Relaxed point defects in ZrP (P63/mmc)

Each is one defect in a periodic cell, named by the atoms that it adds and removes. Nearby atoms may have rearranged, and its site needn't be the most stable one. Unless it was free, the lattice is the bulk crystal's, which may come from another functional.

One interstitial H atom (HP12Zr12), relaxed in r2SCAN with the lattice free:
25
Lattice="-5.5698 -3.2157 0 5.5698 -3.2157 0 0 0 12.5871" pbc="T T T"
Zr -1.848 -5.333 1.418
Zr 1.859 -5.333 1.418
Zr 0.006 -2.112 1.418
P -3.673 -4.279 3.091
P 3.684 -4.279 3.091
P 0.006 -4.218 3.091
H 0.006 -6.403 4.32
Zr -1.766 -5.38 4.795
Zr 1.777 -5.38 4.795
Zr 0.006 -2.017 4.795
P -1.851 -3.187 6.229
P 1.862 -3.187 6.229
P 0.006 -6.403 6.461
Zr -3.674 -4.278 7.733
Zr 3.686 -4.278 7.733
Zr 0.006 -4.221 7.733
P -1.856 -5.328 9.419
P 1.867 -5.328 9.419
P 0.006 -2.121 9.419
Zr -3.71 -4.258 11.098
Zr 0.006 -4.261 11.098
Zr 3.721 -4.258 11.098
P 0.006 -6.403 12.551
P -1.851 -3.187 12.551
P 1.862 -3.187 12.551
